Relaxed crystal structures

Y3ScSi3 (P63/mcm), relaxed in r2SCAN:
{"group": "P6_3/mcm", "cell": {"a": 8.48, "c": 5.933}, "sites": [["Y", "6g", 0.3693, 0, 0.25], ["Sc", "2b", 0, 0, 0], ["Si", "6g", 0.7111, 0, 0.25]]}

Y3ScSi3 (Pnma), relaxed in r2SCAN:
{"group": "Pnma", "cell": {"a": 7.297, "b": 22.965, "c": 7.49}, "sites": [["Y", "8d", 0.0282, 0.0635, 0.1802], ["Y", "8d", 0.1844, 0.0789, 0.6787], ["Y", "4c", 0.0345, 0.25, 0.1789], ["Y", "4c", 0.1795, 0.25, 0.6754], ["Sc", "8d", 0.3563, 0.1577, 0.0061], ["Si", "8d", 0.2376, 0.1576, 0.373], ["Si", "8d", 0.9825, 0.1606, 0.8914], ["Si", "8d", 0.3564, 0.0262, 0.9733]]}

Y3ScSi3 (R3c), relaxed in r2SCAN:
{"group": "R3c", "cell": {"a": 12.282, "c": 7.442}, "sites": [["Sc", "6a", 0, 0, 0.125], ["Y", "18b", 0.876, 0.2557, 0.6178], ["Si", "18b", 0.8399, 0.0416, 0.4128]]}

Y3ScSi3 (Cmcm), relaxed in r2SCAN:
{"group": "Cmcm", "cell": {"a": 4.231, "b": 10.668, "c": 13.79}, "sites": [["Sc", "4a", 0, 0, 0], ["Y", "8f", 0, 0.2963, 0.1055], ["Y", "4c", 0, 1.0195, 0.25], ["Si", "4c", 0, 0.7384, 0.25], ["Si", "8f", 0, 0.5936, 0.1061]]}

Y3ScSi3 (Pnma), relaxed in r2SCAN:
{"group": "Pnma", "cell": {"a": 7.32, "b": 22.662, "c": 7.513}, "sites": [["Y", "8d", 0.0136, 0.0601, 0.1764], ["Sc", "8d", 0.1697, 0.077, 0.6794], ["Y", "4c", 0.0146, 0.25, 0.174], ["Y", "4c", 0.1631, 0.25, 0.6749], ["Y", "8d", 0.3374, 0.1566, 0.0033], ["Si", "8d", 0.2227, 0.1547, 0.3821], ["Si", "8d", 0.9577, 0.1564, 0.8821], ["Si", "8d", 0.3433, 0.0233, 0.965]]}

Y3ScSi3 (P21/c), relaxed in r2SCAN:
{"group": "P2_1/c", "cell": {"a": 11.666, "b": 7.493, "c": 7.294, "beta": 100.19}, "sites": [["Y", "4e", 0.127, 0.1804, 0.0639], ["Y", "4e", 0.1579, 0.6784, 0.2289], ["Y", "4e", 0.5026, 0.1774, 0.178], ["Sc", "4e", 0.3155, 0.0072, 0.4448], ["Si", "4e", 0.3156, 0.3722, 0.3265], ["Si", "4e", 0.3209, 0.8931, 0.0733], ["Si", "4e", 0.0521, 0.9729, 0.3709]]}

Y3ScSi3 (Pmc21), relaxed in r2SCAN:
{"group": "Pmc2_1", "cell": {"a": 22.954, "b": 7.487, "c": 7.299}, "sites": [["Y", "4c", 0.2222, 0.9303, 0.028], ["Y", "4c", 0.2379, 0.4284, 0.1842], ["Y", "4c", 0.4103, 0.9274, 0.0352], ["Y", "4c", 0.4088, 0.4259, 0.1812], ["Y", "4c", 0.0963, 0.5676, 0.9712], ["Y", "4c", 0.0798, 0.0726, 0.8154], ["Sc", "4c", 0.3167, 0.7567, 0.3563], ["Sc", "2b", 0.5, 0.7485, 0.3597], ["Sc", "2a", 0, 0.7384, 0.6439], ["Si", "4c", 0.3167, 0.1224, 0.2384], ["Si", "4c", 0.3194, 0.6433, 0.9823], ["Si", "4c", 0.1852, 0.7237, 0.3565], ["Si", "4c", 0.1327, 0.7771, 0.6435], ["Si", "2b", 0.5, 0.1329, 0.2378], ["Si", "2b", 0.5, 0.6296, 0.979], ["Si", "2a", 0, 0.3834, 0.765], ["Si", "2a", 0, 0.8474, 0.0123]]}

Y3ScSi3 (Cc), relaxed in r2SCAN:
{"group": "Cc", "cell": {"a": 57.517, "b": 7.515, "c": 7.277, "beta": 93.24}, "sites": [["Y", "4a", 0.0265, 0.5729, 0.041], ["Y", "4a", 0.0269, 0.078, 0.1909], ["Y", "4a", 0.0999, 0.5694, 0.0687], ["Y", "4a", 0.0939, 0.0723, 0.2245], ["Y", "4a", 0.1507, 0.9318, 0.0365], ["Y", "4a", 0.1569, 0.4269, 0.8825], ["Y", "4a", 0.2257, 0.93, 0.0697], ["Y", "4a", 0.274, 0.5688, 0.1354], ["Y", "4a", 0.2805, 0.0723, 0.2961], ["Y", "4a", 0.3443, 0.0724, 0.3228], ["Y", "4a", 0.3511, 0.5673, 0.1697], ["Y", "4a", 0.4014, 0.9303, 0.1391], ["Y", "4a", 0.4074, 0.4274, 0.9825], ["Y", "4a", 0.4746, 0.9268, 0.1664], ["Y", "4a", 0.4742, 0.4218, 0.0162], ["Sc", "4a", 0.0632, 0.7434, 0.3803], ["Sc", "4a", 0.1886, 0.7569, 0.7259], ["Sc", "4a", 0.2186, 0.4261, 0.9081], ["Sc", "4a", 0.3125, 0.7372, 0.4797], ["Sc", "4a", 0.4383, 0.7559, 0.8269], ["Si", "4a", 0.0003, 0.7529, 0.3536], ["Si", "4a", 0.062, 0.3803, 0.2567], ["Si", "4a", 0.0607, 0.8635, 0.0092], ["Si", "4a", 0.1148, 0.7765, 0.4043], ["Si", "4a", 0.1358, 0.7226, 0.7023], ["Si", "4a", 0.1886, 0.1186, 0.8487], ["Si", "4a", 0.1893, 0.643, 0.0947], ["Si", "4a", 0.2389, 0.7129, 0.7432], ["Si", "4a", 0.2589, 0.774, 0.4571], ["Si", "4a", 0.3125, 0.3836, 0.3583], ["Si", "4a", 0.3125, 0.847, 0.1124], ["Si", "4a", 0.3655, 0.7783, 0.5043], ["Si", "4a", 0.3864, 0.7239, 0.8035], ["Si", "4a", 0.4392, 0.1196, 0.9508], ["Si", "4a", 0.4405, 0.6361, 0.1978]]}

Y3ScSi3 (P21/c), relaxed in r2SCAN:
{"group": "P2_1/c", "cell": {"a": 11.863, "b": 7.461, "c": 7.397, "beta": 104.96}, "sites": [["Y", "4e", 0.1311, 0.1784, 0.0257], ["Y", "4e", 0.151, 0.6659, 0.1821], ["Y", "4e", 0.5013, 0.1772, 0.1786], ["Sc", "4e", 0.3101, 0.0009, 0.4169], ["Si", "4e", 0.3174, 0.3732, 0.3064], ["Si", "4e", 0.3214, 0.8872, 0.0469], ["Si", "4e", 0.0595, 0.9739, 0.3068]]}
